Relaxed structures: Ga on Cd2SeTe(110)

The contact is strained to fit the semiconductor's face, in one or more orientations, and the learned potential PET-MAD chose the terminations. DFT then relaxed each cell, with the semiconductor's middle held.

A periodic cell with two interfaces (Cd33Ga58Se19Te18), relaxed in r2SCAN:
128
Lattice="0 6.3242 0 -13.5023 0 0 6.1117 -1.9926 40.3061" pbc="T T T"
Te -11.252 1.581 0
Te -6.751 1.581 0
Te -2.25 1.581 0
Cd -9.002 6.213 0
Cd -4.501 6.213 0
Cd 0 6.213 0
Cd -11.252 3.273 2.25
Cd -6.751 3.273 2.25
Cd -2.25 3.273 2.25
Se -9.002 4.744 2.25
Se -4.501 4.744 2.25
Se 0 4.744 2.25
Cd -9.002 -0.111 4.5
Cd -4.501 -0.111 4.5
Cd 0 -0.111 4.5
Te -11.252 1.581 4.5
Te -6.751 1.581 4.5
Te -2.25 1.581 4.5
Se -4.507 4.669 6.644
Cd -6.815 3.296 6.736
Cd -2.219 3.281 6.742
Se 0.05 4.687 6.702
Se -9.047 4.764 6.774
Cd -11.223 3.147 6.864
Cd -4.508 -0.151 8.807
Cd 0.049 -0.114 8.88
Te -2.255 1.528 8.947
Cd -8.948 -0.061 9.014
Te -6.673 1.623 8.998
Te -11.267 1.603 9.264
Se -4.351 4.498 10.912
Se -8.282 4.531 11.015
Se -0.493 4.499 10.953
Ga -2.411 2.923 11.244
Ga -6.328 2.974 11.357
Ga 1.353 2.941 11.661
Ga -10.125 3.858 12.694
Ga -1.164 -0.644 13.141
Ga -4.028 -0.424 13.087
Ga -6.052 1.216 13.064
Ga 0.575 1.15 13.109
Ga -7.971 -0.45 13.15
Ga -2.415 1.702 13.384
Ga -10.738 -0.114 13.521
Ga -9.024 1.925 13.774
Ga -4.46 2.083 15.083
Ga 1.882 1.894 15.332
Ga -4.097 4.685 15.282
Ga -7.113 1.613 15.505
Ga -0.79 1.601 15.481
Ga -10.809 4.445 15.513
Ga -1.254 5.033 15.549
Ga -7.906 5.214 15.59
Ga -9.9 0.394 16.743
Ga -2.963 0.48 16.799
Ga -9.004 2.996 16.76
Ga -6.141 3.626 16.817
Ga -5.668 -0.05 16.85
Ga -2.539 3.133 16.93
Ga 0.494 3.624 16.906
Ga 0.863 -0.04 16.974
Ga -9.18 -0.248 19.179
Ga -2.328 -0.064 19.19
Ga -5.62 2.993 19.168
Ga -9.684 3.486 19.206
Ga -6.197 0.341 19.253
Ga 1.054 3.085 19.284
Ga 0.367 0.477 19.371
Ga -2.891 3.65 19.38
Ga -7.991 1.781 20.531
Ga -7.364 4.451 20.474
Ga 2.702 1.447 20.669
Ga -4.029 1.488 20.721
Ga -1.31 2.03 20.742
Ga -4.665 5.114 20.68
Ga 2.068 5.172 20.675
Ga -0.625 4.633 20.782
Ga -1.288 0.016 22.548
Ga -8.849 4.714 22.677
Ga -8.137 0.868 22.934
Ga 3.331 2.592 22.935
Ga -6.161 4.497 22.867
Ga -3.62 -0.728 23.055
Ga -4.625 2.256 23.077
Ga -0.583 2.742 23.148
Ga 1.45 4.693 23.082
Ga 3.093 0.301 24.245
Ga -5.749 0.295 24.282
Se -2.751 3.363 24.316
Ga 0.388 0.424 24.384
Ga -7.047 2.638 24.471
Ga 1.52 2.701 24.795
Te 3.905 -0.434 26.74
Cd -7.437 3.926 26.707
Te -5.285 -0.437 26.82
Te -0.518 -0.36 26.799
Cd -2.88 4.387 26.839
Cd 1.682 4.087 26.979
Cd 3.858 1.252 29.017
Cd -5.182 1.373 29.004
Cd -0.62 1.373 29.026
Se -2.897 2.799 29.009
Se -7.439 2.764 29.139
Se 1.644 2.736 29.262
Te -5.131 -0.383 31.246
Te -0.658 -0.391 31.263
Te 3.87 -0.404 31.313
Cd -2.897 4.226 31.292
Cd -7.382 4.243 31.356
Cd 1.609 4.267 31.436
Cd -5.128 1.261 33.53
Cd -0.668 1.266 33.534
Cd 3.874 1.291 33.548
Se -2.898 2.762 33.549
Se -7.372 2.744 33.581
Se 1.597 2.721 33.612
Te -5.14 -0.412 35.806
Te -0.639 -0.412 35.806
Te 3.861 -0.412 35.806
Cd -7.391 4.221 35.806
Cd -2.89 4.221 35.806
Cd 1.611 4.221 35.806
Cd -5.14 1.281 38.056
Cd -0.639 1.281 38.056
Cd 3.861 1.281 38.056
Se -7.391 2.751 38.056
Se -2.89 2.751 38.056
Se 1.611 2.751 38.056

A periodic cell with two interfaces (Cd48Ga85Se25Te24), relaxed in r2SCAN:
182
Lattice="9.0015 0 0 0 12.6484 0 3.0498 4.7684 42.0038" pbc="T T T"
Te 2.25 1.581 0
Te 6.751 1.581 0
Cd 0 6.213 0
Cd 4.501 6.213 0
Te 2.25 7.905 0
Te 6.751 7.905 0
Cd 0 12.537 0
Cd 4.501 12.537 0
Cd 2.25 3.273 2.25
Cd 6.751 3.273 2.25
Se 4.501 4.744 2.25
Se 9.002 4.744 2.25
Cd 2.25 9.598 2.25
Cd 6.751 9.598 2.25
Se 4.501 11.068 2.25
Se 9.002 11.068 2.25
Te 2.25 1.581 4.5
Te 6.751 1.581 4.5
Cd 4.501 6.213 4.5
Cd 9.002 6.213 4.5
Te 2.25 7.905 4.5
Te 6.751 7.905 4.5
Cd 4.501 12.537 4.5
Cd 9.002 12.537 4.5
Se 4.493 4.679 6.685
Se 8.978 4.699 6.704
Cd 2.262 9.655 6.701
Se 8.984 11.047 6.703
Se 4.537 11.054 6.714
Cd 2.227 3.227 6.823
Cd 6.743 3.226 6.801
Cd 6.758 9.524 6.835
Te 2.226 7.817 8.809
Cd 4.527 6.207 8.859
Cd 8.92 6.224 8.892
Cd 4.535 12.626 8.862
Cd 8.995 12.611 8.857
Te 2.265 1.603 9.146
Te 6.773 1.637 9.136
Te 6.711 7.931 9.187
Se 8.825 10.925 10.925
Se 4.689 4.6 11.006
Se 9.165 4.584 11.01
Se 4.385 11.05 11.012
Cd 2.162 9.409 11.093
Cd 2.444 3.109 11.62
Cd 6.93 3.055 11.649
Cd 6.535 9.475 11.653
Ga 3.003 7.87 13.097
Ga 4.7 5.694 13.199
Ga 8.743 12.02 13.154
Ga 4.295 12.201 13.199
Ga 9.106 5.3 13.339
Ga 1.322 9.764 13.827
Ga 8.004 1.844 13.954
Ga 3.445 1.895 13.993
Ga 5.531 8.128 14.042
Ga 5.575 3.222 14.243
Ga 1.146 3.166 14.318
Ga 7.757 9.635 14.296
Ga 1.927 12.264 14.33
Ga 2.544 5.546 14.433
Ga 6.443 12.135 14.37
Ga 6.949 5.602 14.478
Ga 9.569 7.485 14.584
Ga 3.807 10.044 14.623
Ga 7.518 14.147 16.494
Ga 5.852 7.811 16.628
Ga 3.06 14.169 16.556
Ga 5.932 3.633 16.712
Ga 1.42 3.609 16.778
Ga 7.517 9.871 16.798
Ga 1.47 12.021 16.773
Ga 5.975 12.001 16.811
Ga 2.989 5.712 16.873
Ga 7.476 5.741 16.913
Ga 1.357 7.765 16.903
Ga 3.012 9.89 16.921
Ga 3.686 3.539 18.249
Ga 3.715 12.087 18.214
Ga 8.201 12.083 18.24
Ga 9.807 14.148 18.213
Ga 5.354 14.155 18.238
Ga 8.133 3.536 18.274
Ga 3.675 7.791 18.338
Ga 5.289 9.891 18.336
Ga 9.72 9.924 18.307
Ga 5.252 5.687 18.357
Ga 9.724 5.67 18.38
Ga 8.102 7.81 18.429
Ga 3.054 12.067 20.593
Ga 10.469 14.128 20.618
Ga 3.048 3.589 20.656
Ga 7.545 3.604 20.72
Ga 2.972 7.783 20.707
Ga 5.984 9.929 20.721
Ga 10.38 9.929 20.689
Ga 7.61 11.981 20.678
Ga 6.019 14.151 20.652
Ga 5.939 5.675 20.777
Ga 10.394 5.671 20.77
Ga 7.466 7.774 20.861
Ga 3.663 9.966 22.064
Ga 5.255 12.088 22.098
Ga 9.816 3.498 22.237
Ga 3.728 5.684 22.168
Ga 9.849 12.034 22.204
Ga 3.66 14.169 22.236
Ga 5.29 3.553 22.342
Ga 8.204 5.662 22.346
Ga 9.776 7.832 22.278
Ga 5.186 7.873 22.336
Ga 8.204 14.084 22.251
Ga 8.17 9.881 22.405
Ga 1.81 7.492 24.506
Ga 3.731 10.648 24.474
Ga 5.853 11.951 24.514
Ga 2.732 13.791 24.54
Ga 3.317 5.386 24.601
Ga 10.325 11.551 24.63
Ga 7.242 14.168 24.574
Ga 10.215 3.742 24.687
Ga 5.789 3.807 24.816
Ga 4.431 8.081 24.766
Ga 7.951 10.686 24.826
Ga 8.171 5.69 24.857
Ga 5.798 6.313 25.827
Ga 9.468 13.741 25.879
Ga 4.951 13.907 25.904
Ga 3.355 3.282 26.246
Ga 2.329 9.394 26.24
Ga 8.075 3.381 26.271
Ga 9.204 7.565 26.426
Se 7.445 9.218 26.725
Te 5.224 12.71 28.338
Cd 2.97 10.814 28.363
Te 9.856 12.842 28.408
Cd 3.069 4.487 28.533
Te 5.404 6.153 28.504
Cd 7.624 11.131 28.603
Cd 7.633 4.368 28.655
Te 9.81 6.296 28.663
Cd 5.356 8.097 30.598
Cd 5.225 14.332 30.684
Cd 9.84 8.153 30.781
Se 3.108 9.561 30.757
Se 7.574 9.59 30.798
Cd 9.793 14.39 30.793
Se 3.026 15.837 30.871
Se 7.507 15.732 30.953
Te 5.302 6.409 32.913
Te 9.794 6.377 32.997
Cd 3.088 10.952 33.045
Te 9.829 12.632 32.998
Te 5.299 12.676 32.98
Cd 3.062 4.711 33.071
Cd 7.528 4.7 33.081
Cd 7.545 10.996 33.077
Cd 5.3 8.015 35.227
Cd 5.301 14.36 35.239
Cd 9.809 14.354 35.232
Cd 9.8 8.042 35.256
Se 3.056 9.489 35.281
Se 7.543 9.494 35.283
Se 3.054 15.833 35.271
Se 7.555 15.823 35.281
Cd 3.05 4.657 37.504
Cd 7.551 4.657 37.504
Te 5.3 6.349 37.504
Te 9.801 6.349 37.504
Cd 3.05 10.982 37.504
Cd 7.551 10.982 37.504
Te 5.3 12.673 37.504
Te 9.801 12.673 37.504
Cd 5.3 8.042 39.754
Cd 9.801 8.042 39.754
Se 3.05 9.512 39.754
Se 7.551 9.512 39.754
Cd 5.3 14.366 39.754
Cd 9.801 14.366 39.754
Se 3.05 15.836 39.754
Se 7.551 15.836 39.754

A periodic cell with two interfaces (Cd44Ga76Se25Te24), relaxed in r2SCAN:
169
Lattice="0 6.3242 0 -18.003 0 0 7.1442 -2.8178 39.818" pbc="T T T"
Te -15.753 1.581 0
Te -11.252 1.581 0
Te -6.751 1.581 0
Te -2.25 1.581 0
Cd -13.502 6.213 0
Cd -9.002 6.213 0
Cd -4.501 6.213 0
Cd 0 6.213 0
Cd -15.753 3.273 2.25
Cd -11.252 3.273 2.25
Cd -6.751 3.273 2.25
Cd -2.25 3.273 2.25
Se -13.502 4.744 2.25
Se -9.001 4.744 2.25
Se -4.501 4.744 2.25
Se 0 4.744 2.25
Cd -13.502 -0.111 4.5
Cd -9.002 -0.111 4.5
Cd -4.501 -0.111 4.5
Cd 0 -0.111 4.5
Te -15.753 1.581 4.5
Te -11.252 1.581 4.5
Te -6.751 1.581 4.5
Te -2.25 1.581 4.5
Cd -15.766 3.302 6.733
Se -13.474 4.694 6.666
Se -8.969 4.745 6.75
Se -0.036 4.721 6.708
Cd -6.744 3.233 6.803
Cd -11.195 3.255 6.775
Cd -2.294 3.25 6.777
Se -4.517 4.752 6.761
Cd -13.463 -0.038 8.79
Cd -0.014 -0.071 8.886
Te -15.755 1.581 8.939
Cd -8.981 -0.151 9.024
Cd -4.516 -0.1 9.013
Te -11.2 1.588 9.039
Te -6.758 1.596 9.112
Te -2.263 1.61 9.07
Se -13.493 4.737 10.94
Se 0.077 4.795 11.128
Cd -15.698 3.26 11.197
Cd -11.315 3.266 11.337
Cd -2.193 3.406 11.281
Se -9.032 4.695 11.263
Se -4.501 4.739 11.253
Cd -6.761 3.276 11.424
Cd -13.637 -0.206 13.198
Cd 0.209 0.128 13.187
Te -2.162 1.624 13.512
Cd -9.113 -0.319 13.613
Cd -4.359 -0.322 13.622
Te -6.752 1.386 13.599
Te -11.41 1.539 13.608
Te 2.41 1.867 13.601
Ga -14.628 4.391 14.957
Se 0.877 4.856 15.423
Ga -9.69 4.841 15.86
Ga -12.681 1.728 16.032
Ga -4.165 4.971 15.992
Ga -1.637 1.934 16.092
Ga -6.981 1.727 16.23
Ga 0.537 2.889 16.948
Ga -14.275 0.122 17.067
Ga 1.2 0.372 17.168
Ga -11.092 3.334 17.197
Ga -2.455 0.021 17.297
Ga -5.313 3.299 17.328
Ga -13.721 3.859 17.349
Ga -8.275 0.006 17.375
Ga -10.71 0.691 17.599
Ga -7.908 3.764 17.568
Ga -4.899 0.719 17.711
Ga -2.002 3.899 17.677
Ga 2.457 2.994 18.786
Ga -12.532 -0.17 19.039
Ga -0.444 -0.141 19.029
Ga -3.621 2.864 19.242
Ga -6.519 -0.268 19.305
Ga -9.525 2.885 19.257
Ga -0.046 3.613 19.541
Ga 3.019 0.611 19.627
Ga -12.136 3.585 19.586
Ga -6.195 3.564 19.838
Ga -9.065 0.366 19.881
Ga -3.057 0.369 19.852
Ga 2.218 4.803 20.629
Ga -12.773 1.675 21.04
Ga -0.638 1.658 20.992
Ga -6.759 1.542 21.159
Ga -9.627 4.695 21.245
Ga -3.802 4.736 21.177
Ga -12.382 -0.954 21.509
Ga 2.719 2.425 21.526
Ga -0.059 -0.832 21.632
Ga -3.108 2.276 21.701
Ga -9.193 2.189 21.762
Ga -6.39 -1.023 21.854
Ga -11.135 1.204 22.949
Ga 3.703 4.558 22.921
Ga -4.972 1.322 23.021
Ga -1.907 4.592 23.018
Ga 1.043 1.373 23.053
Ga -10.695 -1.443 23.575
Ga -13.498 2.083 23.632
Ga -8.093 -1.62 23.698
Ga -1.321 2.234 23.688
Ga -4.316 -1.137 23.842
Ga -7.376 2.113 23.763
Ga 1.524 -1.074 24.025
Ga -2.065 0.126 24.854
Ga -9.637 2.46 24.907
Ga 2.785 1.01 25.086
Ga -5.585 3.432 25.094
Ga -12.12 0.208 25.16
Ga -12.499 3.858 25.17
Ga 0.58 3.119 25.278
Ga -7.795 0.151 25.497
Ga -3.226 2.518 25.543
Ga -5.173 0.661 25.638
Ga 0.012 -0.715 26.248
Ga 3.785 -0.901 26.456
Ga 2.792 3.09 26.614
Ga -10.176 0.463 26.754
Ga -10.79 3.512 27.016
Ga -1.47 3.514 26.972
Ga -2.638 -0.363 27.334
Ga -6.306 3.799 27.439
Ga -8.65 -1.516 27.587
Ga -5.042 -0.428 28.27
Ga 0.65 0.416 28.405
Ga 4.621 0.261 28.501
Se -11.263 1.696 28.744
Se -6.34 1.718 28.813
Se -1.423 1.782 28.778
Se 2.672 1.896 28.884
Te -8.567 -1.303 30.534
Te 0.414 -1.117 30.693
Te -4.143 -1.26 30.818
Te 4.951 -1.21 30.779
Cd -10.751 3.357 30.94
Cd -1.842 3.442 30.876
Cd -6.344 3.267 30.994
Cd 2.639 3.536 31.048
Cd -8.624 0.285 32.919
Cd -4.097 0.448 33.053
Cd 0.367 0.448 33.053
Cd 4.902 0.456 33.065
Se -10.834 1.86 33.112
Se -1.852 1.936 33.086
Se 2.638 1.901 33.122
Se -6.401 1.803 33.183
Te -8.608 -1.237 35.318
Te -4.108 -1.237 35.318
Te 0.393 -1.237 35.318
Te 4.894 -1.237 35.318
Cd -10.859 3.395 35.318
Cd -6.358 3.395 35.318
Cd -1.857 3.395 35.318
Cd 2.643 3.395 35.318
Cd -8.608 0.456 37.568
Cd -4.108 0.456 37.568
Cd 0.393 0.456 37.568
Cd 4.894 0.456 37.568
Se -10.859 1.926 37.568
Se -6.358 1.926 37.568
Se -1.857 1.926 37.568
Se 2.643 1.926 37.568

A periodic cell with two interfaces (Cd40Ga81Se24Te20), relaxed in r2SCAN:
165
Lattice="9.0015 0 0 0 12.6484 0 -3.4301 -6.5464 37.9559" pbc="T T T"
Te 2.25 1.581 0
Te 6.751 1.581 0
Cd 0 6.213 0
Cd 4.501 6.213 0
Te 2.25 7.905 0
Te 6.751 7.905 0
Cd 0 12.537 0
Cd 4.501 12.537 0
Cd 2.25 3.273 2.25
Cd 6.751 3.273 2.25
Se 0 4.744 2.25
Se 4.501 4.744 2.25
Cd 2.25 9.598 2.25
Cd 6.751 9.598 2.25
Se 0 11.068 2.25
Se 4.501 11.068 2.25
Cd 0 -0.111 4.5
Cd 4.501 -0.111 4.5
Te 2.25 1.581 4.5
Te 6.751 1.581 4.5
Cd 0 6.213 4.5
Cd 4.501 6.213 4.5
Te 2.25 7.905 4.5
Te 6.751 7.905 4.5
Cd 2.268 3.304 6.745
Cd 6.726 3.313 6.722
Se -0.007 4.72 6.704
Se 0.012 10.999 6.665
Se 4.442 10.989 6.65
Se 4.504 4.78 6.786
Cd 2.228 9.478 6.832
Cd 6.729 9.579 6.775
Cd -0.022 -0.076 8.785
Cd 4.371 -0.116 8.784
Te 6.655 1.517 8.896
Cd -0.071 6.208 8.909
Te 2.187 1.676 9.072
Cd 4.608 6.227 9.069
Te 2.266 7.782 9.086
Te 6.788 7.989 9.079
Se 4.517 -1.763 10.856
Se 0.116 -1.709 10.887
Se -0.392 4.723 11.103
Cd 6.623 2.805 11.38
Cd 2.29 9.384 11.446
Cd 1.664 2.976 11.528
Se 4.814 4.963 11.481
Cd 6.841 9.552 11.518
Ga 5.016 -0.048 12.545
Ga 0.567 -0.1 12.745
Ga 6.999 5.577 12.879
Ga 7.317 0.812 13.132
Ga 2.908 5.504 13.095
Ga 2.888 0.876 13.364
Ga 1.953 7.859 13.657
Ga 6.48 7.992 13.672
Ga 1.882 -2.03 14.071
Ga 6.442 -1.757 14.147
Ga 2.065 3.319 14.111
Ga 6.723 3.186 14.225
Ga -0.195 7.238 14.747
Ga 4.302 7.26 14.698
Ga 4.108 -1.274 14.973
Ga 4.403 2.944 15.063
Ga -0.237 -1.247 15.314
Ga 0.084 3.105 15.573
Ga 7.36 0.986 15.698
Ga 7.55 5.249 15.741
Ga 7.391 9.129 15.869
Ga 3.11 9.087 16.039
Ga 3.382 5.234 16.053
Ga 3.185 0.867 16.178
Ga 0.788 9.357 16.814
Ga 0.806 0.913 16.852
Ga 1.042 5.273 16.953
Ga 5.674 1.024 17.495
Ga 5.756 5.295 17.507
Ga 4.155 -1.181 17.622
Ga 5.631 9.377 17.557
Ga 4.087 3.158 17.742
Ga 4.1 7.283 17.744
Ga -0.038 -1.169 18.189
Ga -0.022 7.25 18.153
Ga 0.017 3.178 18.304
Ga 6.592 -1.144 18.908
Ga 6.581 3.165 18.904
Ga 6.645 7.328 19.058
Ga 2.454 -1.161 19.433
Ga 0.827 -3.292 19.562
Ga 0.806 0.953 19.6
Ga 2.444 3.064 19.616
Ga 2.47 7.242 19.641
Ga 0.899 5.217 19.878
Ga 5.695 -3.216 20.329
Ga 5.663 0.971 20.275
Ga 5.702 5.223 20.41
Ga 3.263 -3.284 20.903
Ga 3.269 0.862 20.989
Ga 3.329 5.094 21.203
Ga -0.776 -3.183 21.471
Ga -0.788 0.965 21.536
Ga -0.872 5.2 21.617
Ga 6.551 -1.134 21.666
Ga 6.561 3.028 21.702
Ga 6.424 7.389 21.877
Ga 2.292 -1.208 22.244
Ga 2.339 2.828 22.443
Ga 2.452 7.417 22.513
Ga -0.05 7.463 22.86
Ga -0.062 -1.079 23.012
Ga 4.628 -1.005 23.249
Ga -0.024 3.153 23.21
Ga 4.804 3.072 23.463
Ga 3.282 5.279 23.843
Ga 3.357 -3.195 23.981
Ga 5.028 7.439 23.998
Ga -1.02 5.396 24.282
Ga -0.774 -2.988 24.508
Ga 3.385 1.258 24.663
Ga -0.998 1.374 24.734
Ga 5.628 5.085 24.929
Ga 5.796 -2.793 24.958
Ga 1.158 0.114 25.045
Ga 5.808 0.245 25.079
Ga 1.277 5.04 25.233
Ga 0.352 7.503 25.491
Ga 2.183 -3.497 26.211
Se 0.766 -1.584 26.833
Se 5.034 -1.359 26.833
Ga -1.232 2.79 26.812
Ga 3.388 2.582 26.856
Se 5.42 4.167 27.206
Se 1.252 3.952 27.378
Te -1.159 -4.887 28.505
Te 3.244 -4.743 28.588
Cd 5.556 6.219 28.97
Te -1.136 1.336 29.121
Cd 1.066 6.133 29.077
Cd 5.737 -0.471 29.223
Cd 1.154 -0.342 29.164
Te 3.448 1.264 29.187
Cd -1.133 -3.502 31.01
Cd 3.305 -3.36 31.097
Se 1.054 4.563 31.244
Se 5.54 4.638 31.181
Se 5.622 -2 31.336
Se 1.05 -1.916 31.284
Cd -1.234 3.15 31.266
Cd 3.317 3.15 31.261
Te -1.18 -4.966 33.456
Te 3.321 -4.966 33.456
Cd 1.071 -0.333 33.456
Cd 5.571 -0.333 33.456
Te -1.18 1.358 33.456
Te 3.321 1.358 33.456
Cd 1.071 5.991 33.456
Cd 5.571 5.991 33.456
Cd -1.18 -3.273 35.706
Cd 3.321 -3.273 35.706
Se 1.071 -1.803 35.706
Se 5.571 -1.803 35.706
Cd -1.18 3.051 35.706
Cd 3.321 3.051 35.706
Se 1.071 4.521 35.706
Se 5.571 4.521 35.706
